Relaxed structures from a DFT study of interstitial H near the interface of amorphous HfO2 on amorphous InGaZnO4

They can include metastable forms and reference structures, such as a clean host or a free molecule. Learned potentials proposed many of the starting structures, and made any amorphous part.

A periodic cell (Ga40HHf80In40O320Zn40, charge +1), relaxed in HSE06:
521
Lattice="11 11 0 -11 11 0 0 0 26.3517" pbc="T T T"
O -4.945 8.42 0.112
O 6.053 8.424 0.109
O -3.109 12.07 0.06
O 7.896 12.074 0.06
In -9.283 9.327 0.243
In 1.713 9.331 0.243
O 4.361 5.736 0.43
O 4.368 16.733 0.427
O -5.815 11.098 0.48
O 5.184 11.103 0.48
Ga 0.867 4.335 0.716
O -7.568 8.289 0.661
O 3.428 8.293 0.662
Ga 0.87 15.336 0.72
In -1.432 2.133 0.903
O -0.604 5.615 0.88
In -1.441 13.14 0.898
O -0.602 16.614 0.88
Zn -5.775 13.035 1.002
Zn 5.225 13.039 1.006
O 0.188 7.981 1.125
O 0.195 18.979 1.125
O -3.329 9.793 1.516
O 7.669 9.793 1.515
Zn -4.032 7.483 1.584
Zn 6.971 7.491 1.583
O -3.813 5.42 1.675
O -3.81 16.426 1.671
In -6.158 9.569 1.809
In 4.841 9.573 1.808
In -1.297 9.529 1.87
O -10.257 10.299 1.861
O 0.74 10.302 1.863
In -9.113 12.04 1.91
In 1.887 12.044 1.914
In -1.296 20.535 1.869
O 0.762 2.84 1.987
O 1.841 5.369 1.983
O 0.765 13.845 1.993
O 1.846 16.371 1.985
Zn -3.732 11.603 2.059
Zn 7.269 11.604 2.059
Ga -1.997 5.511 2.212
In 3.627 6.618 2.187
O -7.356 13.155 2.209
O 3.644 13.159 2.212
Ga -1.996 16.516 2.212
In 3.631 17.614 2.182
O -2.23 7.444 2.32
O -2.225 18.449 2.314
O -4.404 13.426 2.382
O 6.6 13.423 2.385
Ga 0.643 6.769 2.46
Ga 0.649 17.771 2.463
O -1.761 3.673 2.626
O -1.76 14.68 2.626
O -1.759 11.909 2.678
O 9.249 11.893 2.671
O -5.654 7.75 2.775
O 5.346 7.753 2.771
O -7.791 10.446 2.821
O 3.208 10.449 2.821
Zn 2.953 3.789 2.898
Zn 2.954 14.79 2.909
Zn -4.817 15.231 2.879
Zn 6.189 15.225 2.899
O 1.978 7.83 3.111
O 1.985 18.829 3.115
O -5.139 10.843 3.398
O 5.857 10.844 3.394
O 4.504 4.906 3.468
O 4.507 15.909 3.475
O -0.539 5.929 3.633
Ga -9.359 9.62 3.568
Ga 1.643 9.621 3.567
O -0.536 16.933 3.632
Zn -6.757 11.932 3.704
Zn 4.245 11.936 3.708
In 0.104 3.852 3.785
Zn -2.849 13.464 3.823
Zn 8.152 13.459 3.833
In 0.103 14.854 3.788
O -0.728 9.296 3.931
O -0.716 20.293 3.931
O -9.781 11.603 4.1
O 1.22 11.605 4.102
O -3.354 5.979 4.54
In -1.905 7.594 4.518
O -3.351 16.982 4.532
In -1.901 18.595 4.514
O 1.994 4.007 4.587
In -0.809 11.372 4.591
In 10.188 11.37 4.591
O 1.991 15.018 4.595
In -5.221 7.16 4.731
In 5.781 7.173 4.73
Ga -4.157 10.364 4.846
Ga 6.838 10.37 4.845
O 3.674 6.847 4.955
O -3.742 8.629 4.997
O 7.267 8.636 4.985
O 3.675 17.842 4.97
O -4.2 14.252 5.059
O 6.79 14.261 5.052
O -0.79 2.642 5.187
O 8.176 11.651 5.243
O -0.786 13.643 5.192
O -2.82 11.642 5.252
O -8.942 9.435 5.43
O 2.055 9.433 5.426
O -7.248 12.675 5.409
O 3.744 12.699 5.403
In 3.622 4.85 5.546
In 3.626 15.842 5.556
Ga -3.748 4.809 5.903
Ga -3.748 15.812 5.893
Ga -8.013 8.024 6.141
Ga 2.997 8.029 6.135
In -8.988 11.619 6.082
In 2.019 11.615 6.085
Zn -5.553 13.15 6.053
Zn 5.44 13.15 6.063
O -5.372 5.606 6.32
O -5.018 11.071 6.337
O 5.975 11.08 6.329
O -5.371 16.611 6.306
O -1.101 7.501 6.466
O -0.044 10.742 6.5
O -1.097 18.494 6.461
O -0.044 21.742 6.498
O 4.739 8.478 6.733
Zn 0.362 19.794 6.747
O -6.276 8.466 6.764
Zn 0.373 8.792 6.75
Ga -0.37 3.048 6.933
Ga -0.362 14.047 6.937
Ga -3.252 11.97 7.084
Ga 7.73 11.966 7.083
O 0.064 4.758 7.433
O -2.675 4.887 7.405
O 1.805 7.433 7.381
Ga -6.144 10.152 7.45
O 0.06 15.76 7.438
O -2.681 15.892 7.402
O 1.801 18.445 7.4
Ga 4.87 10.149 7.474
O 0.993 1.919 7.594
O 3.282 4.513 7.565
Ga -1.244 6.086 7.582
O 0.999 12.919 7.601
O 3.293 15.552 7.588
Ga -1.252 17.087 7.585
Zn -5.475 6.949 7.74
Zn 5.548 6.968 7.721
O -7.878 10.715 7.712
O 3.129 10.716 7.702
O -4.529 13.226 7.714
O 6.47 13.235 7.714
O -1.809 2.164 7.761
O -1.805 13.164 7.765
Zn 1.735 5.616 8.083
O -2.551 10.599 8.1
O 8.442 10.592 8.083
Zn 1.724 16.621 8.09
In -0.6 11.386 8.434
In 10.375 11.387 8.428
O -3.82 7.259 8.679
O 7.175 7.288 8.697
O 0.588 9.534 8.842
O 0.563 20.532 8.842
In -3.199 3.45 8.926
In -3.195 14.456 8.923
O -5.269 10.396 9.038
O 5.737 10.41 9.044
Zn 2.015 2.281 9.148
Ga 4.193 4.546 9.25
In -3.385 9.147 9.242
Ga -8.674 10.007 9.244
Zn 2.029 13.258 9.16
O 4.502 6.443 9.258
O -0.762 6.669 9.328
In 7.541 9.197 9.27
Ga 2.368 9.999 9.253
Ga 4.19 15.54 9.279
O 4.511 17.459 9.329
O -0.772 17.656 9.334
Zn 5.499 12.39 9.446
Zn -5.492 12.452 9.424
O -7.077 13.691 9.543
O 3.93 13.689 9.548
O 3.622 8.907 10.013
O -4.902 15.479 9.984
O 6.092 15.488 10.006
O 2.395 5.398 10.107
Ga -0.097 8.319 10.066
O -7.433 8.921 10.06
O 2.388 16.409 10.124
Ga -0.131 19.315 10.059
O -8.862 11.476 10.275
O 2.15 11.47 10.279
O -3.824 12.961 10.293
O 7.166 12.971 10.295
O -0.907 11.909 10.395
O 10.073 11.907 10.392
In 6.314 6.596 10.543
Ga 3.152 7.137 10.543
O -2.005 3.967 10.609
In -4.658 6.583 10.55
O -1.723 9.01 10.607
O -2.015 14.959 10.621
Ga 3.125 18.133 10.566
O -1.743 20.012 10.605
Ga -1.382 5.689 10.782
Ga -6.009 9.869 10.817
Ga -1.398 16.683 10.791
O 1.352 2.76 10.939
O 1.365 13.758 10.947
O -4.539 8.748 11.036
O 1.387 7.891 11.073
O 6.473 8.777 11.09
Ga 4.903 9.843 11.107
O 1.358 18.887 11.075
O -5.976 11.66 11.276
O 5.03 11.67 11.298
In -2.662 11.681 11.376
In 8.312 11.684 11.375
Zn -10.375 11.619 11.543
Ga 1.698 4.415 11.629
O -2.823 6.449 11.609
Zn 0.648 11.614 11.552
In -7.638 12.85 11.55
In 3.383 12.852 11.567
Ga 1.693 15.409 11.641
O -2.848 17.428 11.615
Zn -4.198 14.38 11.693
Zn 6.769 14.364 11.705
O -0.009 5.208 11.902
O 4.538 6.728 11.868
O -0.018 16.203 11.906
O -6.477 6.839 11.97
O 3.481 3.91 12.149
O 3.5 14.95 12.121
In -1.145 3.247 12.471
In -1.134 14.241 12.478
In -2.459 19.451 12.533
In -2.382 8.47 12.567
O 0.271 9.943 12.552
O 0.302 20.962 12.572
O 4.226 9.418 12.787
O -6.524 9.721 12.847
Ga 4.457 5.218 12.886
H -6.017 10.543 12.922
O -3.045 13.178 12.895
O 7.934 13.182 12.898
Ga 4.45 16.246 12.9
Ga 1.057 8.325 12.957
O -3.021 10.506 12.987
O 8.086 10.515 13.015
Ga 0.991 19.307 12.952
O -4.822 15.527 13.145
O 6.174 15.559 13.138
O -0.209 1.577 13.184
O -0.195 12.574 13.187
O -8.336 12.018 13.324
O 2.659 12.035 13.324
O 2.005 6.701 13.449
O -0.608 7.489 13.358
Zn -5.485 8.164 13.434
O -0.65 18.476 13.356
Zn 5.508 8.258 13.5
O 1.986 17.71 13.456
O 1.173 3.928 13.586
O 1.184 14.932 13.586
Zn -3.234 5.803 13.714
Zn -3.256 16.798 13.719
O -3.751 7.641 13.823
O 7.212 7.634 13.837
O -1.608 4.614 13.986
Zn -0.625 10.737 13.992
Zn 10.285 10.738 13.952
O -1.612 15.606 13.993
Hf 0.227 5.731 14.129
Hf 0.206 16.721 14.134
Zn -7.908 10.331 14.229
Zn 3.28 10.333 14.156
Hf 1.439 2.143 14.46
Hf 1.456 13.141 14.468
Hf -3.55 11.975 14.626
Hf 7.434 11.977 14.637
O 4.253 5.522 14.71
O 1.844 8.865 14.735
O 4.24 16.512 14.726
O 1.84 19.862 14.719
O -5.329 13.264 15.076
O 5.671 13.267 15.081
O -6.316 8.217 15.23
Hf 2.982 7.146 15.266
O 4.706 8.215 15.331
Hf 2.967 18.126 15.275
O -1.993 10.904 15.352
O 8.986 10.904 15.386
Hf -5.341 15.241 15.405
Hf 5.664 15.241 15.407
O -10.305 11.316 15.514
O 0.698 11.327 15.516
O -3.66 5.202 15.66
O -4.897 10.833 15.695
O 6.106 10.837 15.727
O -2.543 13.361 15.725
O 8.456 13.368 15.717
O -3.66 16.19 15.662
O 1.641 5.67 15.821
O -8.109 13.616 15.84
O 2.898 13.633 15.847
O 1.628 16.657 15.826
O 0.124 2.796 15.927
O -0.802 6.02 15.907
O 0.124 13.798 15.934
O -0.811 17.015 15.914
O -7.619 10.718 16.106
O 3.366 10.743 16.061
Hf -1.823 4.285 16.196
Hf -1.829 15.277 16.205
Hf -6.462 12.269 16.531
Hf 4.534 12.269 16.533
Hf -0.977 1.172 16.575
Hf -0.975 12.172 16.577
Hf -5.2 9.037 16.734
Hf 1.312 9.733 16.726
Hf 5.834 9.044 16.782
Hf -9.724 9.732 16.755
O 7.503 8.044 16.946
O -3.514 8.078 16.931
O 2.393 7.861 17.133
O -0.201 8.262 17.133
O 2.378 18.867 17.123
O -0.211 19.253 17.142
O -5.613 15.285 17.339
O 5.392 15.286 17.337
Hf 0.591 6.412 17.442
Hf 1.767 3.353 17.477
Hf 1.767 14.354 17.482
Hf 0.581 17.401 17.45
O -0.125 4.336 17.646
O -0.127 15.336 17.654
O -0.509 10.608 17.803
O 10.491 10.606 17.806
O -5.94 7.402 17.857
O 5.087 7.414 17.919
O -2.701 4.631 17.954
O -5.145 12.471 18.039
O 5.855 12.475 18.047
O -2.701 15.627 17.965
Hf -1.967 8.763 18.132
Hf -1.971 19.75 18.15
Hf -4.265 6.117 18.155
Hf -4.262 17.115 18.171
O -1.662 1.972 18.296
O -1.658 12.978 18.298
O -7.525 13.285 18.257
O 3.476 13.286 18.261
O -8.765 10.254 18.371
O 2.261 10.262 18.354
O 2.095 5.148 18.546
O -5.888 9.911 18.5
O 5.105 9.926 18.522
O 2.093 16.154 18.547
O 1.038 1.978 18.645
O -3.025 10.419 18.56
O 7.962 10.403 18.559
O 1.039 12.977 18.649
Hf -7.457 8.505 19.015
Hf 3.545 8.504 19.023
O -2.881 7.194 19.193
Hf -5.782 14.213 19.159
Hf 5.22 14.216 19.158
O -2.88 18.189 19.218
Hf -1.175 3.768 19.301
O -0.416 6.136 19.315
Hf -1.174 14.767 19.309
O -0.418 17.137 19.325
Hf -1.323 11.405 19.643
Hf 9.675 11.404 19.646
O -5.169 5.304 19.694
O 1.667 7.773 19.688
Hf -4.683 11.247 19.744
Hf -8.439 11.847 19.685
Hf 2.562 11.843 19.685
O -5.166 16.291 19.708
O 1.667 18.774 19.687
Hf 6.313 11.254 19.752
O -1.017 8.987 19.958
O -1.014 19.997 19.964
O -4.162 13.503 20.173
O 6.839 13.512 20.177
Hf 1.373 5.77 20.369
O -6.441 12.273 20.365
O 4.56 12.277 20.371
Hf 1.374 16.772 20.374
O -2.369 4.77 20.528
O -2.366 15.764 20.543
O -6.734 7.596 20.647
O -7.991 9.926 20.611
O 3.001 9.926 20.615
O -10.471 11.178 20.614
O 0.532 11.173 20.611
O -1.289 2.189 20.746
O 0.416 4.034 20.715
O 4.26 7.597 20.665
O -1.286 13.186 20.75
O 0.419 15.035 20.72
O -6.825 14.826 20.798
O 4.176 14.831 20.794
Hf -1.748 6.674 20.907
O -2.892 11.17 20.92
O 8.108 11.17 20.92
Hf -1.746 17.668 20.926
Hf 0.796 9.126 21.034
Hf 0.799 20.129 21.034
O -5.009 9.92 21.433
O 5.991 9.923 21.443
O -8.726 13.002 21.38
O 2.277 13.003 21.381
Hf 4.665 5.721 21.6
Hf 4.666 16.723 21.594
Hf -3.475 3.557 21.747
O 0.155 7.028 21.738
Hf -3.487 14.552 21.744
O 0.16 18.031 21.742
Hf 0.382 2.234 21.87
O -3.077 7.827 21.863
Hf 0.387 13.233 21.871
O -3.079 18.827 21.87
O 2.539 5.927 21.978
O 2.543 16.935 21.98
Hf -6.81 9.229 22.25
O -4.495 5.219 22.281
Hf 4.187 9.228 22.255
Hf -6.876 13.332 22.324
Hf 4.127 13.334 22.323
O -4.494 16.218 22.29
Hf -3.095 9.777 22.388
Hf 7.903 9.777 22.391
O 2.079 8.686 22.596
O -0.926 9.559 22.569
O 2.082 19.69 22.594
O -0.924 20.558 22.57
O -2.057 5.624 22.849
O -6.957 11.227 22.843
O 4.042 11.23 22.845
O -4.844 13.429 22.889
O 6.162 13.435 22.889
O -2.052 16.636 22.86
O -5.914 7.391 23.082
O 5.088 7.393 23.092
O -2.28 2.887 23.236
O 4.144 4.287 23.214
O -2.292 13.897 23.239
O 4.144 15.288 23.21
Hf 1.534 6.962 23.441
Hf 1.535 17.968 23.445
O 0.605 0.819 23.452
O 0.403 3.39 23.522
O 0.607 11.818 23.453
O 0.397 14.389 23.523
Hf -3.753 6.73 23.558
Hf -3.755 17.733 23.565
O -2.489 11.117 24.013
O 8.512 11.116 24.015
O -3.754 8.771 24.107
O 7.252 8.772 24.112
Hf -1.31 4.418 24.331
O -7.748 13.11 24.297
O 3.254 13.115 24.298
Hf -1.309 15.417 24.335
Hf -0.601 10.418 24.37
Hf 10.401 10.417 24.37
O -7.03 9.271 24.497
O 3.967 9.274 24.5
O 0.094 6.024 24.581
O -4.88 11.319 24.586
O 6.122 11.32 24.586
Hf -3.68 12.993 24.572
Hf 7.326 12.993 24.569
O 0.095 17.025 24.583
O 2.956 6.35 24.691
O 2.957 17.35 24.693
O -5.11 5.859 24.886
O 0.621 8.636 24.892
Hf -6.875 11.24 24.871
Hf 4.125 11.244 24.872
O -5.112 16.858 24.892
O 0.623 19.634 24.891
Hf 1.198 2.066 24.998
Hf 1.199 13.065 25
Hf 3.99 4.368 25.176
O -2.501 6.37 25.243
Hf 3.988 15.364 25.173
Hf -6.419 7.432 25.311
Hf 4.577 7.434 25.315
O -2.503 17.363 25.253
O -2.782 3.625 25.561
O -2.773 14.615 25.575
O -5.451 14.092 25.748
Hf -0.838 7.278 25.849
Hf -3.716 10.028 25.783
Hf 7.285 10.031 25.784
O 5.546 14.094 25.751
O -0.197 0.802 25.92
O -0.274 3.337 25.932
O -1.695 9.247 25.88
O -0.202 11.804 25.919
O -0.27 14.338 25.934
Hf -0.838 18.277 25.853
O -1.691 20.248 25.884
O 2.247 3.697 25.999
O 2.247 14.698 26
O -8.619 11.378 26.122
O 2.378 11.382 26.123
Zn -4.169 4.81 26.232
Zn -4.157 15.815 26.228
